Relaxed structures: Pnma CuSbS2(001) on P21/c TaON(111)

2 cells of CuSbS2(001) on 1 of TaON(111), with [110] along [1-10]; the film is strained by +3.0% and −1.1% in the plane and −1.3% along its normal. The learned potential PET-MAD placed the film on the substrate, for up to three pairs of terminations. DFT then relaxed up to 6 Å on each side of the interface, with the rest of the substrate held and the rest of the film rigid, and the same atoms of each slab alone.

The interface (16 Cu, 28 N, 28 O, 32 S, 16 Sb and 28 Ta atoms), relaxed in r2SCAN+rVV10:
148
Lattice="7.0629 0 0 -2.9811 6.5724 0 0 0 60.48" pbc="T T F"
O 5.91 1.252 6.927
N 3.018 1.913 7.128
N 1.325 5.186 7.349
O -1.968 6.114 7.255
Ta 2.74 0.034 7.842
Ta 3.065 6.147 7.877
Ta 4.819 2.42 8.105
Ta 1.749 3.251 8.079
N 3.544 4.091 8.42
O -0.311 3.184 8.492
N 4.56 0.675 8.966
O 1.756 1.409 9.151
O -0.534 5.623 9.588
N 3.713 6.269 9.809
O 1.592 3.898 10.03
N 4.868 2.898 10.201
Ta 3.491 4.359 10.549
Ta -0.428 3.874 10.568
Ta 1.394 0.411 10.855
Ta 5.268 0.871 10.859
N -0.013 1.858 11.202
O 3.285 0.847 11.385
N -1.863 5.051 11.61
O 2.423 5.738 11.868
O 3.019 3.359 12.298
N 0.247 4.057 12.537
O 5.137 1.705 12.803
N 1.363 0.686 12.959
Ta -0.031 2.146 13.304
Ta 3.158 1.655 13.352
Ta -1.202 5.234 13.549
Ta 1.988 4.742 13.597
N 0.593 6.202 13.943
O 3.882 5.183 14.098
N 1.71 2.832 14.364
O -1.063 3.529 14.603
O -0.46 1.133 15.039
N 3.831 1.831 15.278
O -1.323 6.051 15.544
N 1.966 5.033 15.7
Ta 0.572 6.493 16.045
Ta 3.761 6.001 16.093
Ta 5.572 2.516 16.338
Ta 2.382 3.008 16.29
N 4.178 3.976 16.684
O 0.404 2.958 16.839
N 5.294 0.606 17.105
O 2.521 1.304 17.344
O 0.144 5.479 17.78
N -2.629 6.177 18.02
O 2.261 3.826 18.285
N 5.55 2.807 18.441
Ta 0.282 3.775 18.834
Ta 4.156 4.267 18.786
Ta 5.966 0.782 19.031
Ta 2.093 0.29 19.079
N 0.699 1.75 19.425
O 3.988 0.732 19.58
N -1.166 4.952 19.846
O 3.124 5.65 20.085
O 3.73 3.266 20.512
N 0.948 3.963 20.766
O 5.843 1.589 21.008
N 2.071 0.571 21.182
Ta 3.867 1.553 21.544
Ta 0.669 2.027 21.525
Ta 2.652 4.64 21.806
Ta -0.497 5.125 21.801
N 1.277 6.11 22.184
O 4.563 5.101 22.335
N 2.44 2.723 22.545
O -0.387 3.401 22.806
O 0.298 1.028 23.22
N 4.574 1.743 23.456
N 2.602 4.906 23.92
O -0.602 5.842 23.901
Ta 4.4 5.779 24.279
Ta 1.313 6.519 24.272
Ta 3.058 2.867 24.462
Ta -0.661 2.369 24.584
O 1.106 2.89 25.016
N 4.805 3.846 25.012
N 6.138 0.47 25.234
O 3.166 1.201 25.465
Cu 4.404 3.956 26.951
S 1.297 5.627 27.091
Cu 2.541 0.596 27.341
S -0.788 2.551 27.287
S -2.143 5.903 28.071
S 2.923 2.679 28.227
Sb 5.802 0.434 28.638
Sb 0.824 3.805 28.805
Sb 4.609 3.658 30.515
Sb 2.582 0.373 30.556
S 0.591 1.707 31.03
S 2.654 4.997 31.07
Cu 6.03 0.457 32.059
Cu 1.008 3.743 32.059
S 4.123 1.706 32.156
S -0.899 4.992 32.156
S 6.633 0.064 34.233
S 1.611 3.35 34.233
Cu 3.518 2.101 34.326
Cu -1.504 5.387 34.326
S 3.115 0.069 35.363
S 5.156 3.355 35.363
Sb 0.088 2.005 35.853
Sb 2.129 5.291 35.853
Sb 3.373 2.28 37.654
Sb -1.649 5.566 37.654
S 5.37 0.935 38.145
S 0.349 4.222 38.145
Cu -0.054 2.185 39.178
Cu 1.987 5.471 39.178
S 1.848 0.936 39.275
S 3.889 4.222 39.275
S -0.662 2.577 41.349
S 1.378 5.863 41.349
Cu 2.458 0.546 41.447
Cu 4.499 3.832 41.447
S 2.859 2.576 42.48
S -2.163 5.862 42.48
Sb 5.885 0.637 42.967
Sb 0.863 3.923 42.967
Sb 2.6 0.361 44.768
Sb 4.641 3.647 44.768
S 0.603 1.71 45.256
S 2.644 4.996 45.256
Cu 6.03 0.457 46.29
Cu 1.008 3.743 46.29
S 4.123 1.706 46.388
S -0.899 4.992 46.388
S 6.633 0.064 48.464
S 1.611 3.35 48.464
Cu 3.518 2.101 48.558
Cu -1.504 5.387 48.558
S 3.084 0.089 49.566
S 5.125 3.375 49.566
Sb 0.05 2.062 50.038
Sb 2.091 5.349 50.038
Sb 3.252 2.243 52.012
Sb -1.77 5.53 52.012
S 5.259 0.997 52.613
S 0.237 4.283 52.613
Cu 0.063 2.121 52.91
Cu 2.104 5.407 52.91
S 1.78 0.897 53.608
S 3.821 4.183 53.608

The strained slab of Pnma CuSbS2(001) alone (16 Cu, 32 S and 16 Sb atoms), relaxed in r2SCAN+rVV10:
64
Lattice="7.0629 0 0 -2.9811 6.5724 0 0 0 40.32" pbc="T T F"
S -0.66 2.47 6.848
S 1.38 5.755 6.848
Cu 2.638 0.411 7.539
Cu 4.678 3.696 7.538
S 2.823 2.565 7.873
S -2.2 5.851 7.862
Sb 5.834 0.532 8.439
Sb 0.81 3.819 8.44
Sb 2.595 0.382 10.425
Sb 4.636 3.668 10.425
S 0.601 1.694 10.873
S 2.642 4.98 10.872
Cu 6.066 0.418 11.913
Cu 1.044 3.704 11.913
S 4.159 1.667 12.01
S -0.863 4.954 12.01
S 6.669 0.025 14.087
S 1.647 3.312 14.087
Cu 3.554 2.062 14.18
Cu -1.468 5.349 14.18
S 3.151 0.031 15.217
S 5.192 3.317 15.217
Sb 0.124 1.966 15.707
Sb 2.164 5.252 15.707
Sb 3.409 2.241 17.508
Sb -1.613 5.527 17.508
S 5.406 0.897 18
S 0.384 4.183 18
Cu -0.018 2.146 19.033
Cu 2.022 5.432 19.033
S 1.884 0.898 19.129
S 3.925 4.184 19.129
S -0.627 2.538 21.203
S 1.414 5.825 21.203
Cu 2.494 0.507 21.301
Cu 4.535 3.793 21.301
S 2.895 2.537 22.334
S -2.127 5.824 22.334
Sb 5.921 0.599 22.822
Sb 0.899 3.885 22.822
Sb 2.636 0.323 24.622
Sb 4.677 3.609 24.622
S 0.639 1.671 25.11
S 2.68 4.958 25.11
Cu 6.066 0.418 26.144
Cu 1.044 3.704 26.144
S 4.159 1.667 26.242
S -0.863 4.954 26.242
S 6.669 0.025 28.318
S 1.647 3.312 28.318
Cu 3.554 2.062 28.412
Cu -1.468 5.349 28.412
S 3.12 0.051 29.421
S 5.16 3.337 29.421
Sb 0.086 2.024 29.892
Sb 2.127 5.31 29.892
Sb 3.288 2.205 31.866
Sb -1.734 5.491 31.866
S 5.295 0.958 32.467
S 0.273 4.245 32.467
Cu 0.099 2.083 32.764
Cu 2.139 5.369 32.764
S 1.816 0.859 33.462
S 3.857 4.145 33.462

The interface (16 Cu, 28 N, 28 O, 32 S, 16 Sb and 28 Ta atoms), relaxed in r2SCAN+rVV10:
148
Lattice="7.0629 0 0 -2.9811 6.5724 0 0 0 60.48" pbc="T T F"
O 5.91 1.252 7.013
N 3.018 1.913 7.214
O -1.968 6.114 7.34
N 1.325 5.186 7.435
Ta 2.74 0.034 7.928
Ta 3.065 6.147 7.963
Ta 4.819 2.42 8.19
Ta 1.749 3.251 8.165
N 3.544 4.091 8.506
O -0.311 3.184 8.578
N 4.56 0.675 9.052
O 1.756 1.409 9.237
O -0.534 5.623 9.673
N 3.713 6.269 9.895
O 1.592 3.898 10.116
N 4.868 2.898 10.286
Ta 3.491 4.359 10.635
Ta -0.428 3.874 10.654
Ta 1.394 0.411 10.941
Ta 5.268 0.871 10.944
N -0.013 1.858 11.288
O 3.285 0.847 11.47
N -1.863 5.051 11.696
O 2.423 5.738 11.953
O 3.019 3.359 12.384
N 0.247 4.057 12.623
O 5.137 1.705 12.889
N 1.363 0.686 13.044
Ta 3.158 1.655 13.438
Ta -0.031 2.146 13.39
Ta -1.202 5.234 13.635
Ta 1.988 4.742 13.683
N 0.593 6.202 14.028
O 3.882 5.183 14.184
N 1.71 2.832 14.45
O -1.063 3.529 14.689
O -0.46 1.133 15.125
N 3.831 1.831 15.364
O -1.323 6.051 15.63
N 1.966 5.033 15.786
Ta 0.572 6.493 16.131
Ta 3.761 6.001 16.179
Ta 5.572 2.516 16.424
Ta 2.382 3.008 16.376
N 4.178 3.976 16.769
O 0.404 2.958 16.925
N 5.294 0.606 17.191
O 2.521 1.304 17.43
O 0.144 5.479 17.866
N -2.629 6.177 18.105
O 2.261 3.826 18.371
N 5.55 2.807 18.527
Ta 0.282 3.775 18.92
Ta 4.156 4.267 18.872
Ta 5.966 0.782 19.117
Ta 2.093 0.29 19.165
N 0.699 1.75 19.511
O 3.988 0.732 19.666
N -1.166 4.952 19.932
O 3.124 5.65 20.171
O 3.724 3.26 20.597
N 0.947 3.966 20.85
O 5.838 1.603 21.093
N 2.073 0.572 21.268
Ta 3.867 1.547 21.64
Ta 0.663 2.03 21.617
Ta 2.653 4.638 21.882
Ta -0.488 5.13 21.886
N 1.302 6.113 22.272
O 4.563 5.105 22.402
N 2.426 2.717 22.629
O -0.368 3.425 22.915
O 0.27 1.037 23.295
N 4.553 1.749 23.564
N 2.592 4.867 24.014
O -0.596 5.915 23.959
Ta -2.631 5.809 24.335
Ta 1.352 6.487 24.386
Ta 3.05 2.92 24.519
Ta -0.716 2.378 24.703
N 4.873 3.894 25.032
O 1.082 2.782 25.153
N 6.097 0.419 25.29
O 3.257 1.253 25.637
Sb 1.889 0.24 26.948
S 0.892 5.455 27.216
Sb 3.756 3.582 27.318
S 5.827 2.298 27.46
Cu 5.393 0.227 28.38
Cu 0.411 3.548 28.423
S 2.142 2.061 28.679
S 4.292 5.532 28.686
S 4.797 0.488 30.627
S -0.218 3.798 30.636
Cu 2.899 1.718 30.802
Cu -2.132 5.015 30.795
S 1.24 0.473 31.787
S 3.281 3.759 31.787
Sb -0.756 1.82 32.275
Sb 1.285 5.107 32.275
Sb 3.022 1.544 34.075
Sb -2 4.83 34.075
S 1.025 2.893 34.563
S 3.066 6.179 34.563
Cu -0.611 1.64 35.598
Cu 1.43 4.926 35.598
S 4.545 2.889 35.696
S -0.477 6.175 35.696
S -0.008 1.247 37.772
S 2.033 4.533 37.772
Cu 3.94 3.284 37.865
Cu -1.082 6.57 37.865
S 3.537 1.252 38.902
S -1.485 4.538 38.902
Sb 0.51 3.188 39.392
Sb 2.551 6.474 39.392
Sb 1.754 0.176 41.193
Sb 3.795 3.463 41.193
S 5.792 2.119 41.684
S 0.77 5.405 41.684
Cu 5.389 0.081 42.718
Cu 0.367 3.368 42.718
S 2.27 2.119 42.814
S 4.311 5.405 42.814
S 4.781 0.474 44.888
S -0.241 3.76 44.888
Cu 2.88 1.729 44.986
Cu -2.142 5.015 44.986
S 1.24 0.473 46.019
S 3.281 3.759 46.019
Sb -0.756 1.82 46.507
Sb 1.285 5.107 46.507
Sb 3.022 1.544 48.307
Sb -2 4.83 48.307
S 1.025 2.893 48.795
S 3.066 6.179 48.795
Cu -0.608 1.635 49.8
Cu 1.433 4.921 49.8
S 4.545 2.885 49.911
S -0.477 6.171 49.911
S 0.024 1.242 51.96
S 2.065 4.529 51.96
Cu 3.948 3.271 52.086
Cu -1.074 6.558 52.086
S 3.506 1.271 53.095
S -1.516 4.557 53.095
Sb 5.46 0.005 53.496
Sb 0.438 3.291 53.496

The strained slab of Pnma CuSbS2(001) alone (16 Cu, 32 S and 16 Sb atoms), relaxed in r2SCAN+rVV10:
64
Lattice="7.0629 0 0 -2.9811 6.5724 0 0 0 40.32" pbc="T T F"
Sb 1.804 0.062 6.941
Sb 3.845 3.348 6.941
S 5.796 2.086 7.366
S 0.774 5.373 7.366
Cu 5.346 0.091 8.359
Cu 0.324 3.377 8.359
S 2.204 2.117 8.458
S 4.245 5.403 8.458
S 4.76 0.463 10.528
S -0.262 3.749 10.528
Cu 2.853 1.713 10.605
Cu -2.169 4.999 10.605
S 1.22 0.456 11.656
S 3.26 3.742 11.656
Sb -0.776 1.803 12.144
Sb 1.265 5.089 12.144
Sb 3.001 1.527 13.944
Sb -2.021 4.813 13.944
S 1.004 2.876 14.432
S 3.045 6.162 14.432
Cu -0.631 1.622 15.466
Cu 1.409 4.909 15.466
S 4.524 2.871 15.564
S -0.498 6.158 15.564
S -0.028 1.23 17.64
S 2.013 4.516 17.64
Cu 3.919 3.267 17.734
Cu -1.103 6.553 17.734
S 3.516 1.235 18.77
S -1.506 4.521 18.77
Sb 0.489 3.17 19.261
Sb 2.53 6.457 19.261
Sb 1.734 0.159 21.062
Sb 3.775 3.445 21.062
S 5.772 2.101 21.553
S 0.75 5.387 21.553
Cu 5.369 0.064 22.586
Cu 0.347 3.35 22.586
S 2.249 2.102 22.683
S 4.29 5.388 22.683
S 4.761 0.456 24.757
S -0.261 3.743 24.757
Cu 2.859 1.711 24.855
Cu -2.163 4.997 24.855
S 1.22 0.456 25.888
S 3.26 3.742 25.888
Sb -0.776 1.803 26.375
Sb 1.265 5.089 26.375
Sb 3.001 1.527 28.176
Sb -2.021 4.813 28.176
S 1.004 2.876 28.663
S 3.045 6.162 28.663
Cu -0.628 1.617 29.668
Cu 1.413 4.903 29.668
S 4.524 2.868 29.779
S -0.498 6.154 29.779
S 0.004 1.225 31.829
S 2.045 4.511 31.829
Cu 3.927 3.254 31.954
Cu -1.095 6.54 31.954
S 3.485 1.253 32.964
S -1.537 4.539 32.964
Sb 0.418 3.274 33.365
Sb 2.459 6.56 33.365
